Relaxed structures from a DFT study of a vacancy of S in free-standing monolayer GeS (puckered)

They can include metastable forms and reference structures, such as a clean host or a free molecule. Learned potentials proposed many of the starting structures, and made any amorphous part.

A slab (Ge50S49, charge +2), relaxed in r2SCAN+rVV10:
99
Lattice="17.6653 0 0 0 23.0312 0 0 0 19" pbc="T T F"
Ge 14.029 23.008 7.922
S 15.937 21.416 7.985
Ge 0.003 4.586 8.056
Ge 10.584 4.565 8.125
Ge 14.116 4.553 8.068
Ge 14.109 9.158 8.134
Ge 0.059 18.25 8.064
Ge 14.165 18.392 8.143
Ge 10.505 23.014 8.103
S 15.929 2.904 8.188
Ge 3.539 4.504 8.186
Ge 7.094 4.584 8.181
Ge 0.012 9.126 8.173
Ge 3.537 9.087 8.214
Ge 7.031 9.062 8.222
Ge 10.6 9.131 8.166
Ge 0.005 13.701 8.164
Ge 3.551 13.714 8.213
Ge 7.063 13.736 8.218
Ge 10.578 13.738 8.192
Ge 14.121 13.716 8.157
Ge 3.515 18.372 8.224
Ge 10.593 18.464 8.228
Ge 6.993 0.023 8.269
Ge 7.036 18.448 8.253
S 12.37 2.931 8.359
S 12.37 7.512 8.447
S 15.879 7.541 8.426
S 12.316 21.403 8.356
Ge 3.455 0.264 8.511
S 1.692 2.893 8.5
S 5.323 2.946 8.518
S 8.833 2.953 8.48
S 5.257 7.407 8.547
S 1.769 7.481 8.509
S 8.835 7.5 8.483
S 1.776 12.108 8.506
S 5.314 12.114 8.547
S 8.822 12.121 8.532
S 12.342 12.13 8.49
S 15.892 12.108 8.472
S 1.8 16.693 8.485
S 15.894 16.761 8.456
S 8.756 21.415 8.523
S 5.286 16.812 8.556
S 8.826 16.867 8.564
S 12.395 16.871 8.553
S 5.132 21.561 8.701
S 1.574 21.712 8.896
Ge 17.255 22.751 9.387
S 14.236 0.622 10.261
Ge 16.166 2 10.337
Ge 16.056 20.664 10.281
S 10.659 0.669 10.415
S 10.631 5.204 10.445
S 14.155 5.153 10.389
S 17.582 5.215 10.381
S 17.653 19.021 10.401
S 7.102 5.239 10.514
S 3.528 9.788 10.511
S 7.056 9.754 10.525
S 10.604 9.79 10.482
S 14.12 9.814 10.453
S 17.654 9.794 10.48
S 3.535 14.425 10.526
S 14.129 14.429 10.468
S 17.651 14.412 10.478
S 7.074 14.478 10.519
S 10.604 14.488 10.495
S 10.644 19.205 10.529
S 14.236 19.322 10.474
S 7.109 0.714 10.574
S 3.443 5.063 10.554
S 3.494 19.086 10.558
S 7.03 19.161 10.568
Ge 12.438 2.278 10.66
Ge 12.405 6.794 10.746
Ge 15.838 6.842 10.719
Ge 12.338 20.905 10.707
S 3.514 1.029 10.787
Ge 8.917 2.297 10.804
Ge 1.954 2.861 10.847
Ge 1.685 6.791 10.796
Ge 5.313 6.783 10.837
Ge 8.898 6.852 10.795
Ge 1.757 11.403 10.812
Ge 5.301 11.389 10.845
Ge 8.83 11.38 10.829
Ge 12.359 11.418 10.796
Ge 15.887 11.413 10.783
Ge 1.756 16.001 10.808
Ge 12.388 16.045 10.841
Ge 15.895 16.013 10.785
Ge 8.811 20.772 10.848
Ge 5.482 2.449 10.888
Ge 5.291 16.05 10.859
Ge 8.834 16.09 10.854
Ge 5.249 20.723 10.957
Ge 1.732 20.552 11.078

A slab (Ge50S49, charge +2), relaxed in r2SCAN+rVV10:
99
Lattice="17.6653 0 0 0 23.0312 0 0 0 19" pbc="T T F"
Ge 0.002 22.712 7.863
Ge 14.088 4.562 8.247
Ge 0.002 4.654 8.16
Ge 3.578 4.561 8.255
Ge 7.114 4.628 8.292
Ge 10.551 4.628 8.287
Ge 7.077 22.983 8.328
Ge 10.587 22.983 8.323
Ge 3.551 0.103 8.375
Ge 14.116 0.102 8.365
S 1.717 2.945 8.435
S 15.95 2.947 8.427
Ge 7.026 9.129 8.447
Ge 10.638 9.129 8.443
Ge 0.001 9.152 8.426
Ge 3.552 9.154 8.414
Ge 14.114 9.153 8.407
S 5.348 2.988 8.542
S 12.319 2.988 8.532
Ge 0.001 13.718 8.477
Ge 3.536 13.724 8.485
Ge 7.081 13.718 8.48
Ge 10.583 13.718 8.475
Ge 14.13 13.724 8.478
Ge 0.001 18.324 8.496
Ge 3.507 18.355 8.471
Ge 7.045 18.399 8.463
Ge 10.619 18.398 8.458
Ge 14.158 18.354 8.462
S 8.833 2.99 8.614
S 1.79 7.532 8.672
S 5.259 7.455 8.712
S 12.406 7.455 8.705
S 15.876 7.532 8.667
S 8.833 7.556 8.679
S 8.832 21.367 8.678
S 5.234 21.473 8.737
S 12.431 21.473 8.728
S 1.768 12.107 8.783
S 5.31 12.123 8.799
S 8.832 12.078 8.799
S 12.355 12.123 8.791
S 15.899 12.107 8.778
S 1.758 16.743 8.81
S 15.908 16.743 8.804
S 5.28 16.784 8.809
S 8.832 16.824 8.804
S 12.385 16.783 8.8
S 1.728 21.567 8.814
S 15.939 21.566 8.807
S 0 5.248 10.511
S 7.08 0.696 10.622
S 10.588 0.696 10.616
S 14.16 0.96 10.645
S 3.448 5.022 10.646
S 14.217 5.022 10.639
S 7.081 5.246 10.643
S 10.586 5.246 10.638
S 3.507 0.961 10.655
Ge 15.725 2.754 10.75
S 0 9.761 10.746
S 3.537 9.784 10.735
S 14.129 9.785 10.727
Ge 1.941 2.754 10.758
S 7.046 9.746 10.769
S 10.621 9.746 10.764
S 0 14.405 10.793
S 3.535 14.419 10.795
S 14.13 14.42 10.786
S 7.076 14.453 10.777
S 10.59 14.454 10.773
S 0 19.081 10.812
S 3.498 19.144 10.774
S 14.168 19.143 10.765
S 7.035 19.168 10.757
S 10.632 19.168 10.752
Ge 8.834 2.297 10.939
Ge 5.433 2.402 10.894
Ge 12.235 2.402 10.885
Ge 1.771 6.8 10.945
Ge 15.892 6.8 10.94
Ge 5.28 6.755 10.984
Ge 12.387 6.755 10.977
Ge 8.834 6.885 10.987
Ge 8.834 20.764 11.017
Ge 1.765 11.385 11.078
Ge 5.296 11.392 11.093
Ge 8.834 11.351 11.092
Ge 12.37 11.393 11.086
Ge 15.899 11.385 11.074
Ge 1.764 16.006 11.123
Ge 5.297 16.039 11.11
Ge 12.369 16.04 11.102
Ge 15.9 16.007 11.117
Ge 8.834 16.071 11.103
Ge 1.736 20.677 11.137
Ge 15.928 20.677 11.13
Ge 5.275 20.77 11.06
Ge 12.391 20.77 11.051

A slab (Ge50S49, charge +2), relaxed in r2SCAN+rVV10:
99
Lattice="17.6653 0 0 0 23.0312 0 0 0 19" pbc="T T F"
Ge 14.038 22.996 7.913
S 15.947 21.404 7.985
Ge 0.015 4.588 8.052
Ge 10.593 4.567 8.123
Ge 14.125 4.556 8.063
Ge 0.071 18.242 8.088
Ge 10.513 23.005 8.097
S 15.939 2.906 8.177
Ge 3.549 4.506 8.187
Ge 7.103 4.586 8.181
Ge 0.022 9.133 8.197
Ge 3.548 9.093 8.241
Ge 10.609 9.138 8.192
Ge 14.118 9.164 8.157
Ge 0.016 13.7 8.202
Ge 10.587 13.738 8.234
Ge 14.13 13.716 8.196
Ge 3.527 18.364 8.25
Ge 14.175 18.383 8.165
Ge 7.003 0.015 8.267
S 12.379 2.932 8.349
Ge 7.04 9.068 8.251
Ge 3.562 13.713 8.255
Ge 7.073 13.736 8.262
Ge 7.046 18.439 8.279
Ge 10.602 18.454 8.252
S 15.889 7.546 8.439
S 12.325 21.394 8.358
Ge 3.466 0.257 8.506
S 1.702 2.893 8.492
S 5.332 2.946 8.513
S 8.842 2.953 8.474
S 1.779 7.486 8.523
S 8.844 7.505 8.5
S 12.379 7.517 8.461
S 1.787 12.107 8.545
S 12.351 12.131 8.529
S 15.902 12.108 8.509
S 1.811 16.687 8.517
S 15.904 16.755 8.485
S 8.765 21.408 8.528
S 5.266 7.41 8.565
S 5.325 12.114 8.589
S 8.832 12.121 8.575
S 5.297 16.805 8.591
S 8.836 16.86 8.599
S 12.405 16.865 8.586
S 5.142 21.555 8.705
S 1.586 21.703 8.894
Ge 17.268 22.747 9.375
S 14.246 0.621 10.249
Ge 16.178 1.996 10.322
Ge 16.067 20.668 10.288
S 10.669 0.669 10.406
S 14.165 5.146 10.386
S 10.641 5.197 10.447
S 17.591 5.209 10.38
S 17.663 19.025 10.42
S 7.112 5.231 10.517
S 3.536 9.781 10.542
S 10.615 9.782 10.513
S 14.13 9.807 10.481
S 17.663 9.787 10.509
S 14.141 14.429 10.507
S 17.661 14.412 10.515
S 10.615 14.488 10.538
S 10.655 19.21 10.547
S 14.247 19.327 10.489
S 7.119 0.714 10.57
Ge 12.449 2.278 10.649
S 3.451 5.055 10.558
S 7.066 9.746 10.558
S 3.544 14.425 10.568
S 7.084 14.478 10.563
S 3.503 19.091 10.579
S 7.04 19.166 10.589
Ge 15.847 6.833 10.727
Ge 12.349 20.912 10.713
S 3.524 1.025 10.781
Ge 8.928 2.296 10.798
Ge 1.961 2.856 10.84
Ge 1.693 6.782 10.806
Ge 8.909 6.843 10.808
Ge 12.416 6.785 10.754
Ge 1.765 11.394 10.848
Ge 12.37 11.409 10.832
Ge 15.896 11.406 10.818
Ge 1.766 16.002 10.844
Ge 15.906 16.015 10.817
Ge 5.49 2.447 10.882
Ge 5.323 6.773 10.851
Ge 5.31 11.38 10.884
Ge 8.841 11.371 10.868
Ge 12.4 16.046 10.878
Ge 5.3 16.051 10.898
Ge 8.845 16.092 10.892
Ge 8.822 20.779 10.858
Ge 5.259 20.732 10.967
Ge 1.741 20.561 11.087

A slab (Ge50S49), relaxed in r2SCAN+rVV10:
99
Lattice="17.6653 0 0 0 23.0312 0 0 0 19" pbc="T T F"
Ge 0.192 22.68 7.78
S 1.609 3.013 8.232
Ge 17.59 4.704 8.168
Ge 3.509 22.838 8.207
Ge 3.463 4.557 8.307
S 1.852 21.078 8.336
Ge 14.27 0.025 8.411
Ge 7.029 4.512 8.406
Ge 10.584 4.521 8.446
Ge 14.087 4.589 8.406
Ge 17.65 18.265 8.396
Ge 7.065 22.995 8.406
Ge 3.544 9.193 8.523
Ge 17.645 9.221 8.517
Ge 3.583 18.295 8.45
Ge 14.157 18.375 8.512
Ge 10.654 23.023 8.457
S 5.2 2.912 8.569
S 15.933 3.032 8.609
Ge 7.054 9.138 8.561
Ge 10.558 9.143 8.575
Ge 14.082 9.204 8.554
Ge 3.556 13.766 8.58
Ge 7.089 13.773 8.629
Ge 10.592 13.766 8.633
Ge 14.1 13.761 8.606
Ge 17.657 13.761 8.567
Ge 7.092 18.377 8.552
Ge 10.625 18.424 8.574
S 8.804 2.905 8.703
S 12.379 2.929 8.713
S 5.319 21.355 8.699
S 16.036 21.437 8.715
S 5.275 7.535 8.795
S 8.803 7.506 8.833
S 12.34 7.549 8.82
S 1.755 7.604 8.754
S 15.866 7.611 8.776
S 1.792 16.707 8.777
S 15.868 16.698 8.815
S 8.859 21.422 8.769
S 12.462 21.453 8.763
S 12.341 12.145 8.932
S 1.773 12.164 8.872
S 5.323 12.162 8.907
S 8.837 12.152 8.94
S 15.878 12.159 8.888
S 5.355 16.731 8.88
S 8.869 16.807 8.918
S 12.378 16.809 8.905
Ge 0.836 1.314 9.681
S 3.057 0.659 10.422
S 0.002 5.201 10.542
S 3.454 5.123 10.639
S 6.915 0.693 10.682
S 10.639 0.683 10.749
S 14.39 0.763 10.677
S 6.996 5.116 10.729
S 14.136 5.201 10.721
S 0.029 19.038 10.656
S 3.517 19.112 10.721
Ge 1.734 20.725 10.71
Ge 4.977 2.237 10.842
S 10.581 5.164 10.764
S 3.526 9.828 10.842
S 17.659 9.838 10.837
S 7.069 19.164 10.823
S 10.648 19.21 10.84
S 14.216 19.183 10.783
Ge 16.298 2.448 10.894
S 7.048 9.795 10.874
S 10.578 9.786 10.89
S 14.119 9.821 10.875
S 0.006 14.471 10.859
S 3.542 14.471 10.874
S 7.09 14.482 10.928
S 10.611 14.497 10.926
S 14.127 14.469 10.901
Ge 8.776 2.251 11.015
Ge 12.506 2.262 11.024
Ge 1.745 6.777 11.007
Ge 15.924 6.791 11.031
Ge 5.264 20.745 11.022
Ge 16.037 20.74 11.009
Ge 5.221 6.713 11.053
Ge 8.776 6.729 11.101
Ge 12.351 6.784 11.094
Ge 1.774 16.095 11.107
Ge 15.903 16.087 11.133
Ge 8.844 20.798 11.085
Ge 12.454 20.814 11.07
Ge 1.765 11.443 11.162
Ge 5.296 11.42 11.191
Ge 8.816 11.395 11.22
Ge 12.339 11.409 11.216
Ge 15.89 11.438 11.178
Ge 5.309 16.084 11.185
Ge 8.847 16.11 11.217
Ge 12.384 16.105 11.204

A slab (Ge50S49), relaxed in r2SCAN+rVV10:
99
Lattice="17.6653 0 0 0 23.0312 0 0 0 19" pbc="T T F"
Ge 0.001 4.532 8.098
Ge 3.554 22.955 8.134
Ge 14.114 22.957 8.136
Ge 3.533 4.55 8.214
Ge 7.065 4.553 8.228
Ge 10.599 4.553 8.228
Ge 14.131 4.552 8.212
Ge 0 18.372 8.219
Ge 7.063 22.965 8.21
Ge 10.604 22.966 8.21
Ge 0.001 0.157 8.294
Ge 0 9.177 8.254
Ge 3.543 9.171 8.265
Ge 7.068 9.152 8.285
Ge 10.597 9.152 8.285
Ge 14.122 9.17 8.265
Ge 0 13.772 8.283
Ge 3.539 13.774 8.291
Ge 7.067 13.78 8.306
Ge 10.599 13.78 8.306
Ge 14.127 13.774 8.291
Ge 3.518 18.394 8.264
Ge 7.069 18.385 8.273
Ge 10.597 18.385 8.273
Ge 14.148 18.393 8.264
S 1.752 2.918 8.417
S 15.912 2.92 8.41
S 5.289 2.94 8.493
S 8.832 2.941 8.511
S 12.377 2.94 8.493
S 1.771 7.566 8.531
S 15.895 7.566 8.531
S 5.305 21.34 8.5
S 12.363 21.342 8.502
S 8.834 21.371 8.543
S 1.705 21.472 8.473
S 15.961 21.474 8.476
S 5.297 7.543 8.565
S 8.833 7.539 8.576
S 12.369 7.543 8.565
S 1.77 12.166 8.587
S 5.304 12.167 8.603
S 8.833 12.172 8.61
S 12.361 12.167 8.603
S 15.896 12.166 8.586
S 1.766 16.771 8.566
S 5.287 16.794 8.585
S 8.833 16.772 8.591
S 12.379 16.794 8.586
S 15.9 16.771 8.566
S 3.465 0.606 10.425
S 14.202 0.61 10.427
S 0 5.205 10.417
S 7.036 0.654 10.505
S 10.63 0.655 10.504
S 3.511 5.196 10.52
S 7.057 5.211 10.54
S 10.608 5.211 10.539
S 14.155 5.196 10.519
S 0 19.132 10.494
Ge 1.454 1.949 10.56
Ge 16.209 1.957 10.555
S 0 9.846 10.562
S 3.531 9.842 10.573
S 7.065 9.838 10.589
S 10.6 9.838 10.589
S 14.135 9.842 10.573
S 0 14.474 10.581
S 3.529 14.482 10.589
S 7.06 14.491 10.602
S 10.606 14.49 10.603
S 14.137 14.481 10.589
S 3.497 19.137 10.552
S 7.06 19.098 10.566
S 10.607 19.098 10.567
S 14.169 19.137 10.552
Ge 5.225 2.244 10.791
Ge 8.832 2.245 10.811
Ge 12.439 2.247 10.791
Ge 1.742 6.807 10.81
Ge 15.924 6.807 10.81
Ge 5.288 20.722 10.821
Ge 12.378 20.722 10.822
Ge 1.733 20.775 10.767
Ge 15.933 20.774 10.77
Ge 5.277 6.807 10.854
Ge 8.833 6.814 10.866
Ge 12.388 6.807 10.854
Ge 5.297 11.448 10.896
Ge 8.833 11.446 10.902
Ge 12.369 11.448 10.896
Ge 1.765 11.452 10.881
Ge 15.9 11.452 10.881
Ge 1.76 16.092 10.871
Ge 5.288 16.099 10.888
Ge 8.833 16.099 10.894
Ge 12.378 16.098 10.888
Ge 15.906 16.092 10.871
Ge 8.833 20.703 10.855

A slab (Ge50S49, charge +1, net moment 1 μB), relaxed in r2SCAN+rVV10:
99
Lattice="17.6653 0 0 0 23.0312 0 0 0 19" pbc="T T F"
Ge 0.014 4.603 7.98
Ge 14.12 4.564 8.031
S 15.938 2.942 8.139
Ge 3.573 4.515 8.132
Ge 10.616 4.548 8.107
Ge 0.018 9.171 8.137
Ge 10.604 9.179 8.143
Ge 14.114 9.205 8.109
Ge 7.136 4.574 8.151
Ge 3.548 9.124 8.174
Ge 7.038 9.101 8.189
Ge 0.005 13.768 8.221
Ge 3.533 13.758 8.244
Ge 7.041 13.754 8.233
Ge 10.553 13.763 8.216
Ge 14.121 13.778 8.205
Ge 14.124 22.912 8.157
Ge 10.605 22.956 8.24
Ge 0.002 18.369 8.303
Ge 3.492 18.413 8.325
Ge 7.016 18.429 8.309
Ge 10.562 18.393 8.281
Ge 14.105 18.362 8.299
Ge 7.053 23.019 8.3
Ge 3.492 0.19 8.426
S 1.721 2.92 8.419
S 12.394 2.933 8.382
S 1.777 7.522 8.44
S 8.844 7.542 8.439
S 12.374 7.563 8.406
S 15.886 7.584 8.373
S 8.868 2.943 8.484
S 5.358 2.957 8.48
S 5.269 7.442 8.485
S 1.767 12.145 8.508
S 5.289 12.135 8.53
S 8.797 12.126 8.513
S 12.342 12.172 8.489
S 15.895 12.16 8.486
S 12.324 16.758 8.546
S 15.907 21.336 8.528
S 1.76 16.77 8.61
S 5.258 16.813 8.602
S 8.778 16.813 8.592
S 15.898 16.771 8.576
S 12.365 21.345 8.591
S 8.807 21.393 8.611
S 5.193 21.528 8.705
S 1.64 21.687 8.767
Ge 17.405 22.695 9.681
Ge 16.282 2.057 10.295
S 14.17 5.205 10.346
S 17.606 5.249 10.305
S 14.297 0.746 10.411
S 10.643 5.25 10.411
S 14.124 9.84 10.43
S 10.702 0.707 10.516
S 3.463 5.1 10.488
S 7.116 5.268 10.469
S 3.525 9.794 10.477
S 7.047 9.767 10.495
S 10.603 9.82 10.46
S 17.656 9.812 10.451
S 7.039 14.443 10.542
S 10.561 14.435 10.526
S 14.113 14.434 10.521
S 17.654 14.416 10.54
S 7.13 0.73 10.587
S 3.523 14.422 10.559
S 14.081 18.985 10.616
S 3.49 19.116 10.632
S 7.016 19.132 10.62
S 10.57 19.075 10.598
S 17.651 19.065 10.631
S 3.52 1.024 10.703
Ge 12.472 2.357 10.709
Ge 1.704 6.816 10.722
Ge 12.419 6.837 10.701
Ge 8.904 6.885 10.747
Ge 15.866 6.871 10.661
Ge 8.94 2.318 10.819
Ge 5.48 2.45 10.845
Ge 1.959 2.842 10.757
Ge 5.317 6.805 10.773
Ge 1.758 11.412 10.796
Ge 5.29 11.398 10.818
Ge 8.817 11.398 10.802
Ge 12.361 11.444 10.782
Ge 15.892 11.433 10.776
Ge 12.336 16.036 10.843
Ge 1.752 16.013 10.898
Ge 5.275 16.04 10.89
Ge 8.802 16.046 10.878
Ge 15.887 16.02 10.87
Ge 12.355 20.649 10.905
Ge 15.86 20.613 10.887
Ge 8.819 20.705 10.917
Ge 1.709 20.69 11.02
Ge 5.251 20.726 10.976

A slab (Ge50S49, charge +2), relaxed in HSE06:
99
Lattice="17.7165 0 0 0 23.2662 0 0 0 19" pbc="T T F"
Ge 14.07 23.238 7.878
S 15.987 21.637 7.963
Ge 10.52 0.003 8.08
Ge 10.62 4.645 8.114
Ge 14.164 4.631 8.053
Ge 0.011 4.669 8.068
Ge 0.057 18.398 8.092
S 15.984 2.981 8.179
Ge 3.559 4.601 8.205
Ge 7.119 4.669 8.184
Ge 0.016 9.249 8.241
Ge 10.632 9.264 8.228
Ge 14.155 9.286 8.198
Ge 14.203 18.567 8.2
Ge 6.994 0.065 8.282
S 12.41 3.006 8.328
Ge 3.554 9.204 8.289
Ge 7.052 9.185 8.292
Ge 0.01 13.84 8.267
Ge 3.563 13.858 8.324
Ge 7.084 13.881 8.333
Ge 10.608 13.88 8.299
Ge 14.162 13.86 8.262
Ge 3.53 18.547 8.283
Ge 7.057 18.634 8.318
Ge 10.621 18.661 8.296
S 12.339 21.652 8.339
S 1.717 2.991 8.516
S 5.343 3.031 8.516
S 8.863 3.03 8.462
S 8.864 7.623 8.521
S 12.407 7.641 8.478
S 15.93 7.661 8.466
S 15.932 16.936 8.538
S 8.761 21.684 8.529
Ge 3.443 0.321 8.557
S 5.28 7.52 8.603
S 1.777 7.595 8.556
S 1.785 12.251 8.619
S 12.379 12.277 8.602
S 15.939 12.255 8.58
S 1.809 16.87 8.57
S 5.331 12.262 8.667
S 8.848 12.27 8.652
S 5.306 17 8.656
S 8.854 17.069 8.67
S 12.424 17.074 8.662
S 5.125 21.852 8.747
S 1.563 21.981 8.972
Ge 17.265 22.981 9.399
S 14.27 0.656 10.205
Ge 16.107 20.882 10.236
Ge 16.204 2.028 10.306
S 10.694 0.719 10.38
S 14.193 5.233 10.374
S 10.67 5.28 10.435
S 17.634 5.292 10.393
S 17.695 19.25 10.405
S 7.137 5.314 10.52
S 14.164 9.92 10.525
S 14.277 19.595 10.501
S 7.137 0.791 10.573
Ge 12.483 2.322 10.618
S 3.462 5.146 10.576
S 3.539 9.89 10.591
S 7.081 9.859 10.601
S 10.638 9.896 10.553
S 17.706 9.9 10.554
S 3.545 14.603 10.627
S 14.171 14.605 10.564
S 17.702 14.584 10.57
S 7.097 14.658 10.622
S 10.635 14.665 10.592
S 3.499 19.332 10.595
S 7.045 19.429 10.605
S 10.671 19.493 10.564
Ge 15.878 6.914 10.741
Ge 12.369 21.197 10.697
S 3.537 1.132 10.817
Ge 8.959 2.36 10.781
Ge 1.686 6.868 10.827
Ge 8.939 6.925 10.815
Ge 12.445 6.869 10.757
Ge 5.514 2.539 10.883
Ge 1.977 2.97 10.866
Ge 5.352 6.86 10.88
Ge 1.762 11.503 10.911
Ge 5.319 11.486 10.948
Ge 8.861 11.479 10.932
Ge 12.398 11.518 10.892
Ge 15.933 11.516 10.878
Ge 1.759 16.176 10.897
Ge 12.424 16.217 10.944
Ge 15.944 16.187 10.869
Ge 8.824 21.054 10.857
Ge 5.306 16.229 10.958
Ge 8.863 16.268 10.954
Ge 5.251 20.978 10.993
Ge 1.714 20.776 11.122

A slab (Ge50S49, charge +2), relaxed in HSE06:
99
Lattice="17.7165 0 0 0 23.2662 0 0 0 19" pbc="T T F"
Ge -0.001 22.915 7.852
Ge 17.714 4.733 8.127
Ge 3.6 4.634 8.196
Ge 14.117 4.635 8.204
Ge 7.14 4.696 8.249
Ge 10.578 4.697 8.253
Ge -0.001 9.248 8.348
Ge 3.564 9.25 8.336
Ge 14.152 9.25 8.34
Ge 7.099 23.256 8.33
Ge 10.623 23.257 8.336
Ge 3.557 0.145 8.377
Ge 14.162 0.15 8.392
S 1.728 3.034 8.409
S 15.987 3.033 8.418
Ge 7.049 9.235 8.37
Ge 10.667 9.235 8.372
Ge -0.001 13.86 8.406
Ge 3.547 13.866 8.41
Ge 7.102 13.86 8.411
Ge 10.615 13.86 8.413
Ge 14.169 13.866 8.414
Ge 3.521 18.554 8.434
Ge 7.069 18.607 8.436
Ge 10.65 18.608 8.44
Ge 14.197 18.554 8.441
S 5.369 3.058 8.506
S 12.347 3.059 8.514
Ge -0.001 18.51 8.453
S 8.859 3.061 8.596
S 1.794 7.627 8.599
S 5.28 7.56 8.644
S 12.436 7.56 8.648
S 15.921 7.627 8.603
S 8.858 7.66 8.614
S 1.772 12.25 8.706
S 8.859 12.224 8.736
S 15.944 12.249 8.709
S 5.325 12.263 8.724
S 12.392 12.263 8.728
S 8.861 21.642 8.684
S 5.246 21.755 8.745
S 1.766 16.938 8.768
S 15.95 16.937 8.771
S 5.301 16.988 8.772
S 8.86 17.032 8.778
S 12.418 16.989 8.777
S 1.741 21.823 8.828
S 12.474 21.757 8.756
S 15.98 21.836 8.85
S 0.001 5.345 10.468
S 7.1 0.763 10.612
S 10.614 0.764 10.619
S 3.521 1.053 10.639
S 3.469 5.127 10.58
S 14.247 5.129 10.588
S 7.103 5.349 10.59
S 10.611 5.35 10.594
S 3.545 9.905 10.648
S 14.193 1.058 10.654
Ge 1.98 2.877 10.733
Ge 15.735 2.881 10.743
S 0 9.882 10.66
S 7.066 9.872 10.686
S 10.649 9.871 10.688
S 14.172 9.904 10.652
S 0.001 14.558 10.718
S 3.547 14.576 10.715
S 7.095 14.611 10.704
S 10.621 14.611 10.706
S 14.17 14.576 10.72
S 3.514 19.355 10.735
S 7.058 19.397 10.725
S 10.659 19.396 10.729
S 14.204 19.354 10.743
S 0.002 19.279 10.77
Ge 8.856 2.367 10.923
Ge 5.458 2.484 10.86
Ge 12.255 2.487 10.869
Ge 1.783 6.905 10.873
Ge 5.305 6.866 10.918
Ge 12.408 6.868 10.922
Ge 15.936 6.906 10.876
Ge 8.856 6.995 10.922
Ge 1.77 11.506 10.994
Ge 5.309 11.513 11.012
Ge 8.857 11.475 11.021
Ge 12.407 11.512 11.015
Ge 15.947 11.506 10.996
Ge 5.289 20.986 11.049
Ge 8.858 20.992 11.007
Ge 1.77 16.155 11.066
Ge 5.312 16.191 11.056
Ge 8.858 16.221 11.058
Ge 12.405 16.191 11.061
Ge 15.948 16.154 11.069
Ge 1.74 20.867 11.132
Ge 15.98 20.861 11.148
Ge 12.429 20.984 11.058

A slab (Ge50S49, charge +1, net moment 1 μB), relaxed in HSE06:
99
Lattice="17.7165 0 0 0 23.2662 0 0 0 19" pbc="T T F"
Ge 17.526 22.981 7.951
S 16.044 3.133 8.121
Ge 0.073 4.796 8.052
Ge 14.173 23.064 8.094
Ge 14.166 4.701 8.172
Ge 7.138 4.613 8.314
Ge 10.644 4.613 8.271
Ge 3.622 4.657 8.269
Ge 0.027 9.299 8.332
Ge 14.157 9.29 8.328
Ge 0.011 18.47 8.32
Ge 14.137 18.489 8.337
Ge 10.641 23.253 8.315
Ge 7.06 0.045 8.382
Ge 3.459 0.119 8.364
S 12.473 3.014 8.447
S 1.747 3.073 8.412
Ge 7.099 9.197 8.404
Ge 10.624 9.238 8.372
Ge 3.598 9.256 8.378
Ge 0.01 13.875 8.376
Ge 3.568 13.875 8.41
Ge 7.086 13.881 8.428
Ge 10.601 13.886 8.419
Ge 14.154 13.882 8.381
Ge 3.517 18.555 8.381
Ge 7.056 18.617 8.429
Ge 10.603 18.575 8.411
S 15.898 21.37 8.371
S 5.336 3.006 8.587
S 8.898 2.983 8.598
S 12.413 7.637 8.622
S 1.803 7.669 8.615
S 15.953 7.687 8.57
S 12.389 21.596 8.628
S 5.321 7.578 8.69
S 8.878 7.592 8.679
S 1.789 12.271 8.697
S 5.331 12.264 8.738
S 8.845 12.267 8.741
S 12.379 12.281 8.706
S 15.94 12.278 8.678
S 1.79 16.901 8.689
S 12.354 16.933 8.721
S 15.932 16.905 8.656
S 8.839 21.695 8.696
S 1.649 21.789 8.722
S 5.218 21.767 8.719
S 5.298 17 8.755
S 8.818 17.008 8.765
Ge 16.691 1.577 9.708
S 14.575 0.742 10.305
S 17.709 5.295 10.409
S 14.23 5.252 10.494
S 10.797 0.766 10.582
S 3.361 0.929 10.633
S 3.505 5.221 10.599
S 10.694 5.239 10.59
S 7.115 5.252 10.636
S 0.004 9.935 10.644
S 14.178 9.935 10.642
S 17.693 19.243 10.61
S 14.176 19.28 10.628
S 7.091 0.772 10.669
Ge 12.664 2.36 10.727
Ge 1.609 2.609 10.701
S 3.552 9.92 10.682
S 7.093 9.889 10.703
S 10.64 9.911 10.678
S 3.546 14.599 10.708
S 7.073 14.631 10.721
S 10.604 14.618 10.716
S 14.162 14.601 10.678
S 17.712 14.592 10.675
S 3.474 19.377 10.664
S 7.036 19.419 10.706
S 10.621 19.36 10.695
Ge 15.958 6.902 10.833
Ge 15.945 20.871 10.763
Ge 8.954 2.344 10.916
Ge 5.315 2.42 10.918
Ge 1.742 6.883 10.877
Ge 12.463 6.857 10.895
Ge 12.426 20.92 10.949
Ge 5.319 6.838 10.967
Ge 8.913 6.851 10.959
Ge 1.779 11.537 10.987
Ge 5.33 11.515 11.025
Ge 8.862 11.506 11.024
Ge 12.403 11.533 10.993
Ge 15.946 11.546 10.968
Ge 1.766 16.195 10.994
Ge 5.297 16.222 11.043
Ge 8.841 16.233 11.049
Ge 12.389 16.207 11.016
Ge 15.938 16.2 10.97
Ge 1.665 20.884 11.007
Ge 5.242 21.006 11.002
Ge 8.849 20.994 10.996
